Relaxed structures from a DFT study of interstitial C at the coincidence interface of RuAl(110) with Si-terminated 3C-SiC(111)

They can include metastable forms and reference structures, such as a clean host or a free molecule. Learned potentials proposed many of the starting structures, and made any amorphous part.

A periodic cell (Al78C81Ru78Si80), relaxed in r2SCAN with the first 66 atoms held:
317
Lattice="-8.9482 8.4365 0 -5.9655 -12.6547 0 -0.5415 -0.1772 22.9711" pbc="T T T"
Si -8.289 -10.577 20.204
Si -5.266 -9.76 20.234
Si -10.53 -8.459 20.198
Si -4.512 -6.818 20.2
Si -12.781 -6.377 20.186
Si -9.772 -5.571 20.23
Si -6.78 -4.674 20.187
Si -14.988 -4.277 20.176
Si -3.815 -3.89 20.176
Si -11.979 -3.455 20.225
Si -9.026 -2.583 20.207
Si -6.049 -1.75 20.206
Si -3.044 -0.958 20.249
Si -11.249 -0.465 20.199
Si -8.294 0.38 20.213
Si -5.274 1.254 20.211
Si -10.504 2.497 20.154
Si -7.533 3.328 20.23
Si -9.776 5.386 20.202
Si -7.515 -7.658 20.253
C -7.003 -9.369 20.807
C -9.242 -7.257 20.842
C -3.278 -5.556 20.793
C -11.516 -5.171 20.834
C -8.513 -4.281 20.769
C -5.529 -3.414 20.829
C -2.553 -2.675 20.818
C -10.742 -2.168 20.755
C -12.961 -0.067 20.777
C -10.011 0.809 20.804
C -7.011 1.589 20.839
C -9.258 3.713 20.79
C -6.299 4.602 20.774
C -8.579 6.693 20.828
C -6.235 -6.356 20.936
C -13.73 -3.068 20.883
C -7.768 -1.312 20.882
C -4.812 -0.457 20.858
C -1.851 0.372 20.894
C -4.04 2.533 20.858
Ru -6.372 -0.106 22.499
Ru -6.388 -4.475 22.636
Ru -15.377 -4.432 22.608
Ru -3.488 -0.151 22.619
Ru -9.481 -8.559 22.699
Ru -6.478 -8.618 22.744
Ru -3.326 -4.41 22.695
Ru -9.369 -4.341 22.678
Ru -9.439 -0.077 22.74
Al -11.008 1.851 22.734
Al -10.937 -6.439 22.801
Ru -12.351 -4.352 22.76
Al -4.968 -2.362 22.795
Al -2.024 -2.256 22.817
Al -10.909 -2.214 22.808
Al -7.884 -2.237 22.832
Al -7.847 1.945 22.787
Ru -6.439 4.141 22.818
Al -7.944 6.161 22.79
Al -7.885 -10.7 22.891
Al -7.975 -6.51 22.857
Al -4.991 -6.472 22.894
Al -13.923 -2.303 22.874
Ru -12.575 -0.149 22.872
Al -4.851 2.02 22.853
Ru -9.382 3.953 22.886
Al -7.372 -4.188 1.826
Al -4.395 -4.209 1.829
Ru -5.882 -2.09 1.832
Al -4.424 0.015 1.845
Ru -5.879 2.121 1.846
Ru -8.903 2.175 1.813
Ru -8.888 6.316 1.83
Ru -5.906 -10.553 1.904
Al -10.323 -8.416 1.899
Al -7.416 -8.414 1.856
Ru -11.862 -6.309 1.89
Ru -8.9 -6.275 1.885
Ru -5.923 -6.308 1.923
Al -13.363 -4.208 1.893
Al -10.405 -4.175 1.905
Ru -11.874 -2.065 1.885
Ru -8.871 -2.092 1.855
Ru -2.937 -2.068 1.858
Al -10.333 0.014 1.9
Al -7.377 0.023 1.855
Al -1.401 -0.005 1.881
Ru -11.871 2.098 1.895
Ru -2.896 2.092 1.899
Al -10.458 4.249 1.946
Al -4.484 -8.427 1.978
Al -7.352 4.242 1.98
Al -7.375 -10.555 4.021
Ru -8.866 -8.433 3.976
Ru -5.934 -8.436 4.013
Al -10.373 -6.314 3.997
Al -7.404 -6.308 4.003
Al -4.426 -6.324 4.017
Ru -14.852 -4.225 3.985
Ru -11.884 -4.21 3.988
Ru -8.881 -4.195 3.96
Ru -5.897 -4.198 3.95
Ru -2.957 -4.209 3.989
Al -13.369 -2.098 4.023
Al -10.386 -2.089 3.99
Al -7.389 -2.091 3.976
Al -4.405 -2.092 3.996
Al -1.437 -2.107 3.987
Ru -11.872 0.018 4.003
Ru -8.882 0.022 3.968
Ru -5.902 0.007 3.95
Ru -2.916 0 3.977
Al -10.382 2.123 3.988
Al -7.412 2.125 3.954
Al -4.407 2.112 3.987
Ru -8.907 4.228 3.985
Ru -5.883 4.227 3.984
Al -7.411 6.326 3.985
Al -10.379 -4.208 6.043
Al -7.391 -4.205 6.046
Al -7.405 4.222 6.046
Al -10.361 -8.437 6.053
Al -7.395 -8.446 6.104
Al -4.432 -8.432 6.098
Ru -11.884 -6.317 6.082
Ru -8.873 -6.318 6.093
Ru -5.921 -6.329 6.132
Al -13.385 -4.215 6.092
Al -4.427 -4.214 6.098
Ru -11.883 -2.096 6.127
Ru -8.901 -2.098 6.085
Ru -5.899 -2.111 6.09
Ru -2.91 -2.114 6.139
Al -10.393 0.013 6.085
Al -7.394 0.005 6.06
Al -4.412 -0.009 6.062
Al -1.429 -0.01 6.099
Ru -11.893 2.126 6.113
Ru -8.908 2.124 6.09
Ru -5.918 2.11 6.053
Ru -2.906 2.087 6.088
Al -10.407 4.217 6.08
Ru -8.904 6.319 6.124
Ru -5.904 -10.549 6.154
Al -10.364 -6.331 8.143
Ru -8.9 -4.225 8.121
Al -7.399 -2.116 8.141
Al -7.396 2.108 8.126
Al -4.425 2.106 8.071
Ru -5.917 4.226 8.123
Al -7.413 -10.567 8.237
Ru -8.894 -8.447 8.161
Ru -5.919 -8.408 8.239
Ru -14.87 -4.25 8.226
Ru -5.938 -4.265 8.192
Ru -11.855 -4.214 8.153
Ru -2.918 -4.203 8.243
Al -10.407 -2.079 8.206
Al -4.418 -2.148 8.226
Ru -2.942 -0.056 8.219
Ru -11.909 0.042 8.21
Ru -8.893 0.02 8.169
Ru -5.881 -0.002 8.164
Al -10.42 2.115 8.205
Ru -8.899 4.23 8.18
Al -7.395 6.372 8.223
Al -7.426 -6.347 8.274
Al -4.434 -6.322 8.264
Al -13.355 -2.102 8.272
Al -1.428 -2.114 8.324
Al -10.416 -8.454 10.117
Al -7.394 4.457 10.091
Al -7.452 -8.524 10.194
Al -4.482 -4.265 10.152
Al -13.271 -4.153 10.172
Al -7.53 -4.223 10.175
Al -10.325 -4.116 10.181
Al -7.315 -0.089 10.185
Al -10.453 -0.034 10.195
Al -1.507 0.02 10.242
Al -10.29 4.167 10.19
Al -4.459 -8.477 10.265
Ru -5.958 -2.167 10.28
Ru -8.876 -2.09 10.264
Al -4.44 -0.161 10.274
Ru -5.867 2.068 10.296
Ru -3.024 2.069 10.308
Ru -5.914 -10.582 10.374
Ru -11.798 -6.299 10.356
Ru -9.047 -6.328 10.374
Ru -11.843 -2.108 10.439
Ru -8.849 1.956 10.355
Ru -11.931 2.11 10.529
Ru -8.836 6.508 10.744
Ru -6.065 -6.292 10.807
Ru -2.892 -2.327 10.854
C -7.368 2.819 11.209
Si -10.429 2.424 12.525
Si -8.313 -10.53 12.577
Si -5.364 -9.767 12.582
Si -4.474 -6.807 12.58
Si -12.719 -6.359 12.572
Si -9.736 -5.498 12.585
Si -15.005 -4.169 12.613
Si -11.994 -3.29 12.617
Si -9.025 -2.525 12.612
Si -6.063 -1.647 12.586
Si -11.316 -0.573 12.631
Si -5.363 1.341 12.635
Si -10.541 -8.447 12.709
Si -7.579 -7.563 12.65
Si -6.773 -4.618 12.674
Si -3.847 -3.771 12.657
Si -3.114 -0.767 12.695
Si -8.324 0.463 12.69
Si -9.798 5.446 12.654
Si -7.541 3.349 12.919
C -6.263 -6.341 13.194
C -3.27 -5.487 13.172
C -11.497 -5.046 13.21
C -2.576 -2.51 13.214
C -8.517 6.739 13.169
C -7.077 -9.269 13.276
C -9.293 -7.182 13.317
C -8.51 -4.227 13.283
C -5.547 -3.359 13.297
C -13.745 -2.978 13.315
C -7.779 -1.248 13.294
C -4.838 -0.373 13.29
C -13.037 -0.063 13.263
C -1.822 0.435 13.284
C -10.074 0.758 13.294
C -4.072 2.531 13.342
C -9.31 3.768 13.309
C -10.723 -2.16 13.396
C -6.294 4.639 13.351
C -7.063 1.642 13.453
Si -6.277 -6.362 15.149
Si -3.299 -5.525 15.119
Si -11.508 -5.077 15.135
Si -8.534 6.718 15.135
Si -7.059 -9.291 15.164
Si -9.278 -7.193 15.201
Si -8.525 -4.237 15.168
Si -5.555 -3.386 15.174
Si -13.756 -2.979 15.178
Si -2.591 -2.54 15.161
Si -10.754 -2.145 15.223
Si -7.787 -1.275 15.182
Si -4.821 -0.41 15.18
Si -13.02 -0.049 15.152
Si -1.825 0.416 15.172
Si -10.042 0.789 15.175
Si -4.06 2.516 15.212
Si -9.308 3.762 15.191
Si -6.286 4.625 15.223
Si -7.048 1.649 15.272
C -5.035 -5.098 15.745
C -6.545 -10.987 15.796
C -8.774 -8.879 15.833
C -5.795 -8.048 15.787
C -11.012 -6.759 15.808
C -8.009 -5.937 15.784
C -13.258 -4.685 15.767
C -10.257 -3.846 15.82
C -7.278 -2.978 15.802
C -4.307 -2.119 15.784
C -12.505 -1.728 15.811
C -1.324 -1.299 15.761
C -9.512 -0.878 15.829
C -3.552 0.816 15.822
C -11.777 1.226 15.768
C -8.805 2.07 15.818
C -5.795 2.929 15.845
C -11.04 4.197 15.764
C -8.047 5.03 15.786
C -6.535 -0.039 15.859
Si -6.542 -10.993 17.684
Si -8.772 -8.882 17.714
Si -5.788 -8.061 17.694
Si -11.018 -6.778 17.694
Si -8.016 -5.951 17.691
Si -5.041 -5.112 17.656
Si -13.256 -4.685 17.668
Si -10.263 -3.846 17.706
Si -7.282 -2.988 17.687
Si -4.306 -2.144 17.686
Si -12.5 -1.731 17.693
Si -1.326 -1.314 17.68
Si -9.518 -0.879 17.696
Si -6.537 -0.034 17.725
Si -3.554 0.81 17.707
Si -11.766 1.214 17.665
Si -8.786 2.063 17.695
Si -5.79 2.928 17.711
Si -11.031 4.177 17.667
Si -8.043 5.014 17.687
C -8.272 -10.589 18.324
C -5.282 -9.763 18.32
C -10.509 -8.464 18.31
C -7.506 -7.628 18.34
C -4.547 -6.794 18.3
C -12.77 -6.372 18.298
C -9.757 -5.54 18.328
C -6.765 -4.69 18.293
C -15.002 -4.26 18.29
C -3.812 -3.842 18.279
C -12.011 -3.437 18.312
C -9.003 -2.575 18.316
C -6.032 -1.73 18.327
C -3.059 -0.893 18.336
C -11.251 -0.466 18.293
C -8.273 0.375 18.327
C -5.28 1.235 18.334
C -10.525 2.481 18.275
C -7.53 3.316 18.317
C -9.777 5.429 18.294

A periodic cell (Al78C81Ru78Si80), relaxed in r2SCAN with the first 66 atoms held:
317
Lattice="-8.9482 8.4365 0 -5.9655 -12.6547 0 -0.5415 -0.1772 22.9711" pbc="T T T"
Si -8.289 -10.577 20.204
Si -5.266 -9.76 20.234
Si -10.53 -8.459 20.198
Si -4.512 -6.818 20.2
Si -12.781 -6.377 20.186
Si -9.772 -5.571 20.23
Si -6.78 -4.674 20.187
Si -14.988 -4.277 20.176
Si -3.815 -3.89 20.176
Si -11.979 -3.455 20.225
Si -9.026 -2.583 20.207
Si -6.049 -1.75 20.206
Si -3.044 -0.958 20.249
Si -11.249 -0.465 20.199
Si -8.294 0.38 20.213
Si -5.274 1.254 20.211
Si -10.504 2.497 20.154
Si -7.533 3.328 20.23
Si -9.776 5.386 20.202
Si -7.515 -7.658 20.253
C -7.003 -9.369 20.807
C -9.242 -7.257 20.842
C -3.278 -5.556 20.793
C -11.516 -5.171 20.834
C -8.513 -4.281 20.769
C -5.529 -3.414 20.829
C -2.553 -2.675 20.818
C -10.742 -2.168 20.755
C -12.961 -0.067 20.777
C -10.011 0.809 20.804
C -7.011 1.589 20.839
C -9.258 3.713 20.79
C -6.299 4.602 20.774
C -8.579 6.693 20.828
C -6.235 -6.356 20.936
C -13.73 -3.068 20.883
C -7.768 -1.312 20.882
C -4.812 -0.457 20.858
C -1.851 0.372 20.894
C -4.04 2.533 20.858
Ru -6.372 -0.106 22.499
Ru -6.388 -4.475 22.636
Ru -15.377 -4.432 22.608
Ru -3.488 -0.151 22.619
Ru -9.481 -8.559 22.699
Ru -6.478 -8.618 22.744
Ru -3.326 -4.41 22.695
Ru -9.369 -4.341 22.678
Ru -9.439 -0.077 22.74
Al -11.008 1.851 22.734
Al -10.937 -6.439 22.801
Ru -12.351 -4.352 22.76
Al -4.968 -2.362 22.795
Al -2.024 -2.256 22.817
Al -10.909 -2.214 22.808
Al -7.884 -2.237 22.832
Al -7.847 1.945 22.787
Ru -6.439 4.141 22.818
Al -7.944 6.161 22.79
Al -7.885 -10.7 22.891
Al -7.975 -6.51 22.857
Al -4.991 -6.472 22.894
Al -13.923 -2.303 22.874
Ru -12.575 -0.149 22.872
Al -4.851 2.02 22.853
Ru -9.382 3.953 22.886
Al -7.371 -4.189 1.825
Al -4.393 -4.208 1.832
Ru -5.882 -2.091 1.831
Al -4.424 0.014 1.843
Ru -5.879 2.121 1.844
Ru -8.904 2.177 1.809
Ru -8.885 6.314 1.829
Ru -5.906 -10.552 1.902
Al -10.322 -8.417 1.902
Al -7.416 -8.414 1.861
Ru -11.859 -6.311 1.891
Ru -8.899 -6.276 1.886
Ru -5.92 -6.307 1.926
Al -13.358 -4.208 1.889
Al -10.404 -4.175 1.904
Ru -11.871 -2.063 1.882
Ru -8.872 -2.092 1.855
Ru -2.936 -2.069 1.858
Al -10.334 0.015 1.898
Al -7.379 0.023 1.853
Al -1.399 -0.006 1.879
Ru -11.874 2.099 1.893
Ru -2.894 2.092 1.897
Al -10.459 4.25 1.948
Al -4.484 -8.426 1.98
Al -7.35 4.242 1.985
Ru -5.906 0.008 3.945
Al -7.373 -10.553 4.017
Ru -8.867 -8.431 3.984
Ru -5.93 -8.433 4.018
Al -10.375 -6.314 4.003
Al -7.4 -6.31 4.008
Al -4.417 -6.321 4.032
Ru -14.842 -4.225 3.975
Ru -11.88 -4.212 3.986
Ru -8.879 -4.197 3.96
Ru -5.896 -4.198 3.955
Ru -2.955 -4.205 3.996
Al -13.358 -2.096 4.011
Al -10.386 -2.09 3.991
Al -7.393 -2.09 3.974
Al -4.407 -2.092 3.991
Al -1.43 -2.105 3.987
Ru -11.873 0.019 4.003
Ru -8.886 0.025 3.963
Ru -2.914 -0.003 3.971
Al -10.394 2.126 3.976
Al -7.417 2.126 3.95
Al -4.403 2.111 3.978
Ru -8.907 4.229 3.99
Ru -5.881 4.226 3.993
Al -7.406 6.325 3.988
Al -10.382 -4.213 6.044
Al -7.397 -4.208 6.049
Al -4.42 -0.01 6.046
Ru -5.918 2.111 6.038
Ru -5.878 -10.543 6.131
Al -10.364 -8.441 6.073
Al -7.392 -8.449 6.113
Al -4.417 -8.418 6.109
Ru -11.883 -6.33 6.096
Ru -8.871 -6.327 6.098
Ru -5.917 -6.327 6.14
Al -13.37 -4.221 6.085
Al -4.42 -4.218 6.107
Ru -11.885 -2.095 6.13
Ru -8.905 -2.1 6.084
Ru -5.905 -2.116 6.083
Ru -2.91 -2.112 6.13
Al -10.401 0.007 6.081
Al -7.408 0.007 6.05
Al -1.404 -0.008 6.071
Ru -11.871 2.134 6.14
Ru -8.939 2.13 6.069
Ru -2.906 2.082 6.077
Al -10.397 4.233 6.102
Al -7.406 4.219 6.062
Ru -8.892 6.318 6.127
Al -10.363 -6.354 8.147
Ru -8.908 -4.232 8.124
Al -7.414 -2.117 8.137
Ru -5.899 -0.009 8.133
Al -7.469 2.096 8.061
Al -4.431 2.083 8.064
Al -7.352 -10.57 8.162
Ru -8.888 -8.485 8.187
Ru -5.901 -8.399 8.245
Ru -14.846 -4.26 8.211
Ru -5.948 -4.266 8.196
Ru -11.855 -4.225 8.159
Al -4.423 -2.168 8.195
Al -10.421 -2.078 8.204
Ru -2.912 -0.053 8.174
Ru -8.918 0.014 8.156
Ru -11.891 0.072 8.238
Ru -8.877 4.245 8.214
Ru -5.927 4.197 8.161
Al -7.434 -6.357 8.275
Al -4.427 -6.311 8.285
Ru -2.91 -4.209 8.263
Al -13.343 -2.091 8.282
Al -1.417 -2.126 8.305
Al -10.367 2.131 8.294
Al -7.382 6.337 8.259
Al -7.392 -0.086 10.13
Ru -5.961 2.081 10.123
Al -10.408 -8.477 10.158
Al -7.43 -8.496 10.201
Al -7.541 -4.219 10.179
Al -4.505 -4.23 10.15
Al -13.265 -4.144 10.178
Al -10.342 -4.127 10.185
Al -4.388 -0.283 10.157
Al -1.459 -0.019 10.204
Al -10.397 0.076 10.216
Al -10.257 4.179 10.213
Al -7.395 4.321 10.204
Al -4.443 -8.462 10.277
Ru -11.801 -6.33 10.35
Ru -8.906 -2.094 10.258
Ru -5.976 -2.145 10.282
Ru -2.979 2.045 10.284
Ru -5.933 -10.583 10.374
Ru -9.052 -6.328 10.376
Ru -11.823 -2.074 10.447
Ru -8.713 2.068 10.501
Ru -11.946 2.196 10.636
Ru -8.823 6.478 10.74
Ru -6.065 -6.29 10.808
Ru -2.889 -2.328 10.867
C -4.583 1.479 11.192
Si -10.398 2.409 12.525
Si -8.332 -10.497 12.608
Si -5.37 -9.769 12.583
Si -4.505 -6.823 12.603
Si -12.739 -6.359 12.554
Si -9.735 -5.492 12.589
Si -15.017 -4.151 12.601
Si -11.999 -3.286 12.618
Si -9.029 -2.522 12.608
Si -6.064 -1.645 12.595
Si -11.31 -0.574 12.63
Si -8.314 0.484 12.634
Si -7.611 3.274 12.622
Si -10.55 -8.413 12.73
Si -7.59 -7.553 12.659
Si -6.775 -4.613 12.674
Si -3.846 -3.78 12.655
Si -3.105 -0.796 12.721
Si -9.797 5.435 12.663
Si -5.268 1.311 12.903
C -3.274 -5.507 13.134
C -6.275 -6.336 13.205
C -11.505 -5.049 13.2
C -2.57 -2.53 13.228
C -8.532 6.749 13.159
C -7.075 -9.255 13.286
C -9.293 -7.165 13.342
C -8.511 -4.22 13.285
C -5.543 -3.36 13.299
C -13.749 -2.976 13.319
C -7.783 -1.235 13.276
C -13.038 -0.07 13.266
C -1.84 0.444 13.28
C -10.058 0.75 13.301
C -9.312 3.76 13.3
C -6.354 4.599 13.267
C -10.725 -2.161 13.399
C -4.814 -0.422 13.368
C -7.029 1.666 13.37
C -4.044 2.591 13.446
Si -3.294 -5.538 15.105
Si -11.515 -5.082 15.126
Si -8.541 6.72 15.128
Si -7.058 -9.285 15.175
Si -9.281 -7.185 15.213
Si -6.281 -6.361 15.157
Si -8.526 -4.234 15.169
Si -5.553 -3.389 15.177
Si -13.759 -2.979 15.179
Si -2.587 -2.55 15.171
Si -10.756 -2.149 15.225
Si -7.789 -1.269 15.17
Si -4.812 -0.434 15.235
Si -13.019 -0.054 15.155
Si -1.831 0.42 15.175
Si -10.036 0.78 15.171
Si -7.044 1.667 15.233
Si -9.299 3.758 15.168
Si -6.321 4.605 15.166
Si -4.052 2.547 15.279
C -5.029 -5.103 15.74
C -6.548 -10.986 15.798
C -5.792 -8.046 15.793
C -11.034 -6.775 15.781
C -8.009 -5.931 15.793
C -13.262 -4.687 15.763
C -10.261 -3.851 15.818
C -7.277 -2.972 15.797
C -4.3 -2.137 15.81
C -12.507 -1.731 15.814
C -1.328 -1.297 15.761
C -9.511 -0.884 15.83
C -6.54 -0.026 15.845
C -3.553 0.822 15.844
C -11.772 1.221 15.763
C -8.795 2.067 15.797
C -5.806 2.937 15.845
C -11.036 4.184 15.754
C -8.056 5.03 15.774
C -8.761 -8.86 15.867
Si -6.543 -10.993 17.686
Si -8.767 -8.873 17.735
Si -5.786 -8.06 17.698
Si -11.029 -6.785 17.679
Si -8.017 -5.947 17.695
Si -5.038 -5.114 17.655
Si -13.258 -4.687 17.666
Si -10.266 -3.849 17.704
Si -7.282 -2.985 17.685
Si -4.304 -2.151 17.7
Si -12.501 -1.733 17.695
Si -1.327 -1.315 17.68
Si -9.517 -0.882 17.696
Si -6.542 -0.027 17.719
Si -3.553 0.811 17.721
Si -11.764 1.212 17.662
Si -8.781 2.06 17.684
Si -5.8 2.933 17.712
Si -11.029 4.171 17.662
Si -8.045 5.013 17.678
C -8.271 -10.586 18.331
C -5.282 -9.763 18.321
C -10.513 -8.464 18.309
C -4.543 -6.794 18.3
C -12.774 -6.374 18.294
C -9.764 -5.545 18.321
C -6.763 -4.687 18.291
C -15.003 -4.26 18.29
C -3.809 -3.848 18.283
C -12.013 -3.439 18.312
C -9.004 -2.578 18.315
C -6.033 -1.726 18.324
C -3.059 -0.894 18.341
C -11.251 -0.468 18.292
C -8.275 0.375 18.326
C -5.283 1.238 18.333
C -10.52 2.477 18.27
C -7.536 3.317 18.317
C -9.779 5.427 18.29
C -7.501 -7.621 18.35
